Relaxed point defects in Al4Ga2O9 (C2/m)

Each is one defect in a periodic cell, named by the atoms that it adds and removes. Nearby atoms may have rearranged, and its site needn't be the most stable one. Unless it was free, the lattice is the bulk crystal's, which may come from another functional.

Al in place of one O atom (Al33Ga16O71, charge +5), loosely relaxed in r2SCAN:
120
Lattice="-1.3891 8.8186 5.5172 -1.3891 -8.8186 5.5172 10.5513 0 5.5038" pbc="T T T"
O -0.266 -1.262 1.272
O -0.265 1.262 1.271
Al -0.361 0.001 2.584
O 1.137 -2.828 3.393
O 1.138 2.829 3.393
O 1.117 0 3.491
Ga 3.755 -1.535 3.818
Ga 3.754 1.536 3.817
O 4.738 0.001 4.07
O -0.972 -4.391 4.176
O -0.972 4.391 4.177
Al 0.855 -4.336 4.471
Al 0.855 4.337 4.47
Al 0.816 -1.443 4.62
Al 0.815 1.444 4.62
Al 6.31 0.005 4.727
O 2.671 -4.39 5.121
O 8.712 -0.001 5.138
O 2.67 4.392 5.12
O 2.593 -1.47 5.244
O 2.592 1.472 5.244
O 0.699 -5.851 5.782
O 0.646 -2.935 5.814
O 0.646 2.936 5.814
O 0.7 5.854 5.782
O 6.565 -1.42 5.855
O 0.59 0.001 5.944
O 6.565 1.426 5.858
Al 2.449 -5.825 6.5
Al 2.47 -2.953 6.541
Al 8.342 -1.536 6.477
Al 8.342 1.538 6.479
Al 2.469 2.954 6.541
Al 2.449 5.827 6.5
Al 2.439 0 6.556
O -1.699 -4.544 6.815
O -1.651 -1.443 6.845
O 4.277 0.001 6.832
O -1.652 1.445 6.846
O -1.7 4.545 6.816
O 4.28 -5.811 6.857
O 4.305 -3 6.861
O 4.304 3.002 6.861
O 4.279 5.812 6.856
Ga -0.585 -6.005 7.119
Ga -0.717 -3.024 7.06
Ga -0.717 3.027 7.06
Ga -0.585 6.006 7.119
Al 5.303 -4.402 7.154
Ga 5.234 -1.494 7.238
Al -0.704 0.001 7.184
Ga 5.232 1.496 7.241
Al 5.303 4.403 7.153
O 2.052 -7.364 7.531
O 2.052 7.365 7.532
O 8.063 -2.918 7.606
O 2.123 -1.483 7.648
O 8.223 0.001 7.634
O 2.123 1.484 7.648
O 8.065 2.921 7.607
O 2.135 -4.414 7.67
O 2.134 4.416 7.67
O -0.201 -3.054 8.815
O -0.2 3.055 8.815
O 5.779 -7.516 8.929
O 5.724 -4.429 8.875
O -0.239 0.001 8.909
O 5.724 4.43 8.873
O 5.782 7.508 8.926
O 5.835 -1.441 8.964
O 5.834 1.444 8.965
Al 2.591 -4.414 9.383
Ga 8.527 -2.937 9.372
Ga 2.578 -1.48 9.402
Al 8.181 0 9.436
Ga 2.578 1.482 9.403
Ga 8.527 2.937 9.374
Al 2.59 4.415 9.382
Ga 8.627 -5.942 9.452
O 9.463 -1.285 9.494
O 9.463 1.286 9.495
Ga 8.629 5.943 9.453
O 3.556 -5.884 9.641
O 3.556 5.885 9.64
O 3.579 -2.988 9.707
O 3.602 0.001 9.728
O 3.578 2.989 9.707
Al -0.453 -1.624 9.803
Al -0.453 1.625 9.803
O -2.257 -1.369 9.885
O -2.258 1.37 9.885
Al 5.361 -5.826 10.036
Al 5.409 -2.962 10.04
Al 5.408 2.965 10.041
Al 5.363 5.831 10.031
Al 5.366 0.001 10.115
O 7.176 -5.956 10.665
O 7.224 -2.956 10.715
O 1.175 -1.389 10.68
O 1.175 1.39 10.681
O 7.223 2.958 10.716
O 7.177 5.956 10.665
O 7.157 0.001 10.788
O 5.221 -4.419 11.408
O 5.25 -1.496 11.389
O 5.25 1.498 11.39
O 5.22 4.421 11.408
Al 7.043 -4.401 12.059
Al 7.08 -1.491 12.057
Al 1.21 0.001 12.065
Al 7.079 1.493 12.057
Al 7.042 4.404 12.058
O 2.937 0 12.368
Ga 3.878 -1.531 12.613
Ga 3.878 1.53 12.615
O 6.759 -2.912 13.197
O 6.714 0.001 13.155
O 6.757 2.914 13.197
Al 5.633 -0.004 14.425
Al 7.723 0.001 16.382

Al in place of one O atom (Al33Ga16O71, charge -1), loosely relaxed in r2SCAN:
120
Lattice="-1.3891 8.8186 5.5172 -1.3891 -8.8186 5.5172 10.5513 0 5.5038" pbc="T T T"
O -0.337 -1.444 1.417
O -0.337 1.409 1.366
Al 0.645 -0.018 1.643
O 1.125 -2.931 3.389
O 1.083 0.023 3.352
O 1.066 2.982 3.446
Ga 3.987 -1.296 3.864
O 5.167 0.119 3.959
O -1.047 -4.397 4.175
O -1.033 -1.436 4.159
O -1.037 1.434 4.169
Ga 4.031 2.297 4.254
Al 0.763 -4.374 4.482
Al 0.794 -1.44 4.484
Al 0.811 1.471 4.515
Al 6.902 -0.106 4.57
Al 0.719 4.463 4.574
O 2.542 -4.385 5.111
O 2.608 -1.412 5.145
O 2.479 4.563 5.242
O 2.577 1.503 5.251
O 8.654 -0.167 5.364
O 0.516 -5.878 5.841
O 0.613 -2.881 5.775
O 6.676 1.403 5.841
O 6.577 -1.522 5.863
O 0.602 0.022 5.879
O 0.612 2.987 5.877
O 0.548 5.939 5.86
Al 2.215 -5.792 6.519
Al 2.42 -2.898 6.46
Al 2.426 0.055 6.506
Al 8.396 -1.508 6.58
Al 8.409 1.376 6.561
Al 2.383 2.989 6.581
Al 2.401 5.924 6.551
O 4.27 2.999 6.738
O 4.225 -3.074 6.838
O -1.651 -1.474 6.794
O 4.255 -0.023 6.756
O -1.623 1.393 6.781
O 3.893 -5.765 6.945
O 4.251 5.906 6.864
Ga -0.645 -2.963 7.148
Ga 5.209 -1.558 7.131
Al -0.694 -0.048 7.14
Ga 5.276 1.458 7.092
Al 5.204 4.457 7.144
Ga -0.774 -5.884 7.198
Al 5.161 -4.581 7.177
Ga -0.715 2.924 7.159
Ga -0.747 5.871 7.163
O 1.804 -4.242 7.577
O 8.035 -2.987 7.636
O 2.087 -1.426 7.593
O 8.066 2.913 7.591
O 2.05 7.383 7.629
O 2.15 -7.335 7.681
O 8.033 -0.035 7.728
O 2.106 1.51 7.682
O 2.112 4.438 7.72
Al 3.997 -7.323 7.973
O 5.555 -4.357 8.917
O -0.323 -2.9 8.946
O 5.601 -1.494 8.912
O -0.342 -0.007 8.864
O 5.648 1.477 8.867
O -0.348 2.927 8.935
O 5.621 4.377 8.859
O 5.784 7.246 8.924
Al 2.179 -4.283 9.306
Ga 8.515 -5.906 9.426
Ga 8.463 -2.915 9.408
Ga 2.463 -1.431 9.389
Al 8.568 -0.009 9.374
Ga 8.522 2.947 9.354
Al 2.506 4.469 9.442
Ga 8.432 5.929 9.378
Ga 2.494 1.513 9.486
O 3.372 -3.004 9.674
O 3.529 0.019 9.72
O 9.488 4.453 9.7
O 3.49 5.9 9.701
O 3.487 3.03 9.766
Al 5.339 -5.862 10.038
Al 5.226 -2.94 10.029
Al -0.729 -1.428 10.026
Al 5.362 -0.006 10.012
Al -0.698 1.436 10.011
Al 5.339 2.916 10.013
Al 5.312 5.826 10.033
O 7.255 -0.072 10.552
O 7.133 -5.82 10.671
O 7.112 -2.956 10.682
O 1.12 -1.41 10.695
O 1.078 1.462 10.684
O 7.197 2.947 10.652
O 7.128 5.812 10.709
O 5.185 -1.462 11.349
O 5.381 1.411 11.277
O 5.1 -4.422 11.399
O -0.868 0.014 11.409
O 5.137 4.366 11.404
Al 7.186 1.337 11.838
Al 6.97 -4.417 12.006
Al 7.053 -1.516 11.983
Al 0.953 0.007 12
Al 6.98 4.393 11.985
O 8.796 -4.396 12.337
O 2.798 0.101 12.367
O 8.782 4.384 12.357
Ga 3.864 -1.36 12.682
O 6.881 -0.057 13.028
O 6.653 -2.96 13.109
Ga 4.929 2.014 13.054
O 6.743 2.843 13.1
O 5.235 0.94 14.536
Al 6.874 0.053 14.831
O 7.991 -1.357 15.177
O 8.038 1.375 15.199

Al in place of one O atom (Al33Ga16O71, charge -3), loosely relaxed in r2SCAN:
120
Lattice="-1.3891 8.8186 5.5172 -1.3891 -8.8186 5.5172 10.5513 0 5.5038" pbc="T T T"
O -0.341 -1.354 1.374
Al 0.675 0.115 1.714
Al 1.766 3.024 3.126
O 1.081 -2.939 3.427
O 1.031 -0.129 3.432
Ga 3.711 1.7 3.82
Ga 3.901 -1.388 3.913
O -1.027 -4.425 4.102
O 4.864 0.131 4.188
Al 0.82 -4.429 4.471
Al 6.677 0.027 4.493
Al 0.713 -1.52 4.588
Al 0.729 1.38 4.597
Al 0.765 4.555 4.644
O 2.666 -4.402 5.082
O 8.505 -0.016 5.103
O 2.566 -1.484 5.214
O 2.661 4.526 5.337
O 2.539 1.368 5.376
O 0.704 -5.883 5.623
O 6.577 -1.446 5.833
O 6.566 1.447 5.845
O 0.644 -2.998 5.855
O 0.526 -0.068 5.953
O 0.595 2.977 5.951
O 0.594 5.939 5.957
Al 2.497 -5.865 6.424
Al 2.474 -2.942 6.484
Al 8.397 -1.435 6.501
Al 8.309 1.434 6.498
Al 2.382 -0.01 6.573
Al 2.389 2.951 6.572
Al 2.444 5.883 6.592
O 4.354 -5.81 6.737
O 10.068 1.326 6.66
O 4.322 -2.959 6.804
Ga -0.824 -5.948 6.856
O -1.694 -1.593 6.913
O 4.216 -0.021 6.889
O 4.242 2.992 6.892
O 4.288 5.844 6.903
Al 5.267 -4.388 7.133
Ga 5.219 1.475 7.13
Ga -0.79 2.902 7.126
Al 5.236 4.406 7.148
Ga 5.284 -1.464 7.159
Al -0.78 -0.13 7.188
Ga -0.781 5.93 7.195
Ga -0.582 -3.309 7.341
O 2.397 -7.37 7.462
O 2.346 -4.381 7.57
O 8.046 -2.921 7.612
O 2.096 -1.498 7.641
O 8.001 2.918 7.612
O 2.123 7.368 7.649
O 7.995 -0.018 7.674
O 2.071 1.469 7.693
O 2.111 4.427 7.737
O 5.699 -4.393 8.841
O -0.269 2.946 8.836
O 5.706 -7.35 8.887
O 5.693 -1.491 8.929
O -0.348 0.028 8.892
O 5.69 1.461 8.911
O 5.676 4.424 8.867
O 5.658 7.363 8.935
O -0.333 -2.73 9.076
Ga 8.447 -5.88 9.365
Al 2.444 -4.516 9.391
Ga 8.452 -2.959 9.414
Ga 2.488 -1.521 9.422
Al 8.455 -0.032 9.379
Ga 2.592 1.472 9.409
Ga 8.551 2.938 9.364
Al 2.579 4.433 9.405
Ga 8.469 5.936 9.382
O 3.475 -3.037 9.699
O 9.429 -1.446 9.714
O 3.575 -0.044 9.686
O 9.431 1.375 9.711
O 3.57 3.005 9.679
O 9.49 4.466 9.708
O 3.521 5.881 9.698
O 3.621 -5.793 9.761
Al 5.353 -5.87 9.973
Al 5.297 -2.963 10.011
Al 5.371 -0.022 10.036
Al -0.591 1.505 9.957
Al 5.38 2.95 10.007
Al 5.334 5.887 10.024
Al -0.685 -1.346 10.12
O 7.083 -5.891 10.639
O 1.219 1.44 10.606
O 7.086 -2.943 10.665
O 1.181 -1.421 10.741
O 7.191 -0.029 10.66
O 7.169 2.947 10.667
O 7.133 5.9 10.692
O 5.223 -1.474 11.348
O 5.219 1.448 11.347
O 5.138 -4.391 11.411
O -0.812 0.041 11.442
O 5.178 4.426 11.385
Al 6.897 -4.408 12.013
Al 7.063 -1.509 12.03
Al 1.079 -0.014 11.996
Al 7.004 1.423 12.019
Al 6.977 4.422 12.007
O 8.645 -4.431 12.109
O 2.919 -0.055 12.276
O 8.77 4.428 12.324
O 8.812 1.342 12.354
Ga 3.838 1.466 12.645
Ga 3.934 -1.499 12.669
O 6.586 -2.935 13.143
O 6.655 2.922 13.097
O 6.679 -0.032 13.183
Al 7.048 0.036 14.919
O 8.075 1.442 15.157
O 8.027 -1.362 15.271

Al in place of one O atom (Al33Ga16O71, charge +2, atomic moments summing to 0.5 μB), loosely relaxed in r2SCAN:
120
Lattice="-1.3891 8.8186 5.5172 -1.3891 -8.8186 5.5172 10.5513 0 5.5038" pbc="T T T"
O -0.318 -1.417 1.335
O -0.316 1.401 1.334
Al 0.677 -0.012 1.654
O 1.132 -2.932 3.407
O 1.065 0.034 3.388
O 1.087 2.864 3.405
Ga 2.864 2.238 3.711
Ga 3.927 -1.323 3.897
O 4.986 0.172 4.132
O -1.017 -4.409 4.193
O -1.012 4.422 4.18
Al 0.797 -4.395 4.51
Al 0.769 -1.476 4.513
Al 6.781 -0.039 4.568
Al 0.779 4.462 4.565
Al 0.583 1.363 4.681
O 2.648 -4.424 5.136
O 8.589 0.022 5.109
O 2.571 -1.441 5.183
O 2.606 4.428 5.152
O 2.386 1.425 5.277
O 0.648 -2.96 5.849
O 6.598 -1.449 5.84
O 6.636 1.487 5.819
O 0.636 -5.88 5.869
O 0.518 -0.059 5.939
O 0.572 2.979 5.864
O 0.632 5.898 5.871
Al 2.451 -5.831 6.412
Al 2.463 -2.943 6.513
Al 8.41 -1.473 6.518
Al 2.394 -0.012 6.532
Al 8.422 1.448 6.516
Al 2.445 5.884 6.544
Al 2.397 2.955 6.563
O 4.262 3.007 6.729
O 4.29 -3.032 6.842
O 4.222 -0.021 6.798
O 4.276 5.848 6.831
O -1.687 1.421 6.867
O 4.302 -5.961 7.053
Ga -0.77 -5.883 7.085
Ga 5.253 -1.497 7.13
Ga 5.23 1.478 7.052
Al 5.245 4.417 7.122
Al 5.288 -4.432 7.174
Ga -0.684 -2.904 7.158
Al -0.743 -0.017 7.208
Ga -0.729 2.955 7.192
Ga -0.723 5.889 7.158
O 2.2 -7.365 7.605
O 2.184 -4.416 7.634
O 8.036 -2.938 7.613
O 2.11 -1.495 7.63
O 8.078 -0.009 7.645
O 8.091 2.945 7.592
O 2.137 7.384 7.626
O 2.094 1.479 7.656
O 2.125 4.421 7.685
Al 3.708 -7.136 8.679
O 5.68 1.492 8.83
O 5.647 4.431 8.839
O 5.585 -7.308 8.875
O 5.721 -4.4 8.885
O -0.268 -2.925 8.938
O 5.702 -1.489 8.897
O -0.287 -0.002 8.904
O 5.702 7.36 8.923
O -0.275 2.933 8.951
Ga 8.53 -5.889 9.342
Al 2.598 -4.509 9.394
Ga 8.486 -2.938 9.387
Ga 2.545 -1.519 9.4
Al 8.481 -0.032 9.359
Ga 2.555 1.481 9.408
Ga 8.485 2.958 9.367
Al 2.554 4.466 9.394
Ga 8.486 5.904 9.394
O 3.539 -3.048 9.699
O 9.491 -1.429 9.681
O 3.565 -0.016 9.733
O 9.415 1.412 9.7
O 3.515 3.018 9.745
O 3.501 5.917 9.694
Al 5.403 -0.004 9.941
Al 5.37 2.973 9.943
Al 5.359 -2.931 10.024
Al -0.625 -1.453 10.038
Al -0.622 1.45 10.035
Al 5.327 5.881 10.009
Al 5.478 -5.781 10.109
O 7.213 -0.017 10.629
O 7.215 -5.868 10.68
O 7.154 -2.942 10.701
O 1.208 -1.446 10.706
O 1.207 1.476 10.705
O 7.166 2.979 10.664
O 7.137 5.872 10.688
O 5.325 1.471 11.203
O 5.205 -1.447 11.347
O 5.182 -4.41 11.406
O -0.796 0.018 11.429
O 5.145 4.392 11.388
Al 7.011 -4.371 12.047
Al 7.002 -1.45 12.024
Al 1.043 -0.028 11.977
Al 7.091 1.461 11.963
Al 6.97 4.416 12.006
O 8.816 -4.376 12.364
O 8.817 -1.418 12.387
O 2.897 0.099 12.443
O 8.78 4.416 12.362
Ga 4.185 1.429 12.529
Ga 3.883 -1.472 12.669
O 6.645 -2.914 13.141
O 6.623 2.9 13.1
O 6.639 0.046 13.161
Al 7.106 0.006 14.885
O 8.096 -1.404 15.203
O 8.109 1.414 15.194

Al in place of one O atom (Al33Ga16O71, charge +4, atomic moments summing to 0.4 μB), loosely relaxed in r2SCAN:
120
Lattice="-1.3891 8.8186 5.5172 -1.3891 -8.8186 5.5172 10.5513 0 5.5038" pbc="T T T"
O -0.266 -1.28 1.292
O -0.266 1.282 1.292
Al -0.348 0.001 2.581
O 1.13 -2.845 3.41
O 1.13 2.846 3.41
O 1.12 0.001 3.502
Ga 3.772 -1.532 3.821
Ga 3.772 1.534 3.821
O 4.755 0.001 4.083
O -0.984 -4.38 4.18
O -0.984 4.381 4.18
Al 0.843 -4.359 4.487
Al 0.843 4.36 4.486
Al 0.819 -1.449 4.626
Al 0.819 1.45 4.626
Al 6.344 0.002 4.702
O 2.671 -4.386 5.125
O 2.671 4.388 5.125
O 2.6 -1.472 5.24
O 8.768 0 5.169
O 2.6 1.473 5.24
O 0.689 -5.841 5.797
O 0.645 -2.934 5.831
O 6.581 -1.418 5.846
O 6.581 1.42 5.847
O 0.645 2.935 5.831
O 0.689 5.843 5.797
O 0.595 0.001 5.946
Al 2.452 -5.833 6.497
Al 2.475 -2.956 6.54
Al 8.376 -1.521 6.459
Al 8.376 1.523 6.459
Al 2.474 2.957 6.54
Al 2.452 5.834 6.497
Al 2.444 0.001 6.558
O -1.694 -4.527 6.83
O -1.662 -1.441 6.817
O 4.284 0.001 6.825
O -1.663 1.443 6.817
O -1.695 4.529 6.83
O 4.286 -5.814 6.864
O 4.315 -3.006 6.854
O 4.315 3.007 6.854
O 4.285 5.815 6.864
Ga -0.585 -5.997 7.135
Ga -0.711 -3.005 7.097
Ga -0.711 3.006 7.097
Ga -0.585 5.998 7.135
Al 5.311 -4.41 7.152
Ga 5.244 -1.495 7.222
Al -0.716 0.001 7.172
Ga 5.243 1.496 7.223
Al 5.311 4.411 7.152
O 2.044 -7.339 7.55
O 2.044 7.341 7.55
O 8.069 -2.908 7.595
O 2.145 -1.485 7.642
O 8.23 0.001 7.643
O 2.145 1.486 7.642
O 8.07 2.909 7.595
O 2.139 -4.412 7.672
O 2.139 4.414 7.672
O 5.808 -7.525 8.923
O 5.73 -4.431 8.872
O -0.221 -3.009 8.855
O -0.223 0.001 8.868
O -0.221 3.011 8.855
O 5.729 4.432 8.872
O 5.809 7.524 8.923
O 5.82 -1.444 8.956
O 5.819 1.446 8.956
Ga 8.612 -5.925 9.429
Al 2.589 -4.417 9.384
Ga 8.525 -2.925 9.364
Ga 2.568 -1.487 9.405
Al 8.195 0.001 9.438
Ga 2.568 1.488 9.405
Ga 8.525 2.926 9.365
Al 2.588 4.419 9.384
Ga 8.612 5.926 9.429
O 9.469 -1.284 9.5
O 9.47 1.285 9.5
O 3.566 -5.881 9.645
O 3.566 5.883 9.645
O 3.579 -2.994 9.701
O 3.591 0.001 9.723
O 3.579 2.996 9.701
O -2.321 -1.391 9.823
O -2.321 1.392 9.823
Al -0.493 -1.555 9.872
Al -0.493 1.557 9.872
Al 5.37 -5.829 10.036
Al 5.401 -2.963 10.036
Al 5.401 2.964 10.036
Al 5.37 5.831 10.035
Al 5.353 0.001 10.103
O 7.177 -5.937 10.664
O 7.213 -2.95 10.701
O 1.195 -1.429 10.684
O 1.195 1.431 10.684
O 7.213 2.952 10.701
O 7.176 5.938 10.664
O 7.144 0.001 10.767
Al -2.664 0.001 10.916
O 5.22 -4.419 11.401
O 5.231 -1.491 11.383
O 5.231 1.492 11.384
O 5.22 4.42 11.401
Al 7.049 -4.409 12.046
Al 7.067 -1.494 12.046
Al 1.078 0.001 12.034
Al 7.067 1.495 12.046
Al 7.049 4.41 12.046
O 2.856 0.001 12.371
Ga 3.85 -1.499 12.611
Ga 3.85 1.499 12.612
O 6.707 0.001 13.124
O 6.741 -2.927 13.173
O 6.741 2.928 13.173
Al 5.707 0 14.46

Al in place of one O atom (Al33Ga16O71, charge -2, atomic moments summing to 0.5 μB), loosely relaxed in r2SCAN:
120
Lattice="-1.3891 8.8186 5.5172 -1.3891 -8.8186 5.5172 10.5513 0 5.5038" pbc="T T T"
O -0.337 -1.374 1.366
Al 0.677 0.074 1.686
Al 1.867 3.008 3.15
O 1.08 -2.943 3.421
O 1.044 -0.098 3.418
Ga 3.733 1.676 3.83
Ga 3.895 -1.391 3.914
O 4.868 0.123 4.191
O -1.053 4.461 4.21
Al 0.797 -4.435 4.461
Al 6.681 0.029 4.5
Al 0.725 -1.519 4.563
Al 0.781 4.563 4.595
Al 0.748 1.323 4.663
O 2.642 -4.406 5.117
O 8.513 -0.017 5.116
O 2.55 -1.505 5.217
O 2.684 4.533 5.34
O 2.531 1.333 5.384
O 0.666 -5.878 5.624
O 6.566 -1.453 5.84
O 6.577 1.446 5.85
O 0.608 -2.992 5.868
O 0.61 2.942 5.901
O 0.601 5.922 5.914
O 0.517 -0.077 5.953
Al 2.489 -5.893 6.419
Al 2.441 -2.971 6.512
Al 8.389 -1.436 6.5
Al 8.322 1.43 6.507
Al 2.394 -0.03 6.592
Al 2.392 2.94 6.575
Al 2.451 5.871 6.597
O 10.09 1.319 6.684
O 4.33 -5.804 6.776
O 4.279 -2.999 6.849
Ga -0.804 -5.975 6.884
O -1.728 -1.499 6.874
O 4.216 -0.038 6.894
O 4.242 2.987 6.89
O 4.291 5.842 6.907
Al 5.282 -4.4 7.147
Ga 5.219 1.466 7.124
Ga -0.772 2.919 7.101
Ga -0.72 -3.058 7.223
Ga 5.268 -1.494 7.162
Al -0.786 -0.059 7.185
Al 5.244 4.402 7.151
Ga -0.761 5.918 7.175
O 2.383 -7.387 7.458
O 2.185 -4.429 7.626
O 8.037 -2.918 7.603
O 8.029 2.922 7.615
O 2.114 7.355 7.644
O 2.082 -1.517 7.651
O 8.013 -0.016 7.68
O 2.065 1.459 7.696
O 2.093 4.416 7.74
O -0.277 2.951 8.826
O 5.729 -7.348 8.895
O 5.727 -4.396 8.854
O 5.696 -1.5 8.93
O -0.349 0.032 8.879
O 5.685 1.467 8.905
O 5.676 4.424 8.87
O 5.661 7.363 8.941
O -0.34 -2.752 8.984
Ga 8.449 -5.877 9.358
Ga 8.449 -2.941 9.388
Ga 2.509 -1.526 9.426
Al 8.478 -0.012 9.381
Ga 2.59 1.473 9.412
Ga 8.543 2.944 9.374
Al 2.557 4.432 9.418
Ga 8.464 5.929 9.394
Al 2.489 -4.518 9.451
O 9.509 -4.412 9.625
O 3.497 -3.044 9.697
O 9.443 -1.438 9.71
O 3.576 -0.043 9.686
O 9.481 1.397 9.693
O 3.556 3.01 9.694
O 3.506 5.878 9.712
O 3.645 -5.806 9.763
Al -0.605 1.509 9.947
Al 5.379 -5.87 9.989
Al 5.319 -2.969 10.02
Al 5.374 -0.015 10.022
Al 5.369 2.952 10.004
Al 5.325 5.886 10.026
Al -0.675 -1.357 10.085
O 7.193 -0.007 10.646
O 1.203 1.455 10.6
O 7.115 -5.875 10.666
O 7.114 -2.943 10.68
O 1.176 -1.429 10.718
O 7.164 2.95 10.666
O 7.128 5.897 10.694
O 5.222 -1.472 11.346
O 5.209 1.455 11.343
O 5.156 -4.39 11.42
O -0.815 0.016 11.423
O 5.171 4.427 11.385
Al 6.933 -4.406 12.018
Al 7.019 -1.482 12.021
Al 1.077 -0.027 11.991
Al 6.991 1.44 12.012
Al 6.973 4.425 12.002
O 8.712 -4.411 12.189
O 2.915 -0.051 12.277
O 8.805 1.378 12.334
O 8.77 4.431 12.324
Ga 3.93 -1.495 12.675
Ga 3.843 1.469 12.653
O 6.623 -2.927 13.14
O 6.647 2.932 13.095
O 6.668 -0.014 13.175
Al 7.041 0.033 14.912
O 8.07 1.439 15.15
O 8.035 -1.365 15.246
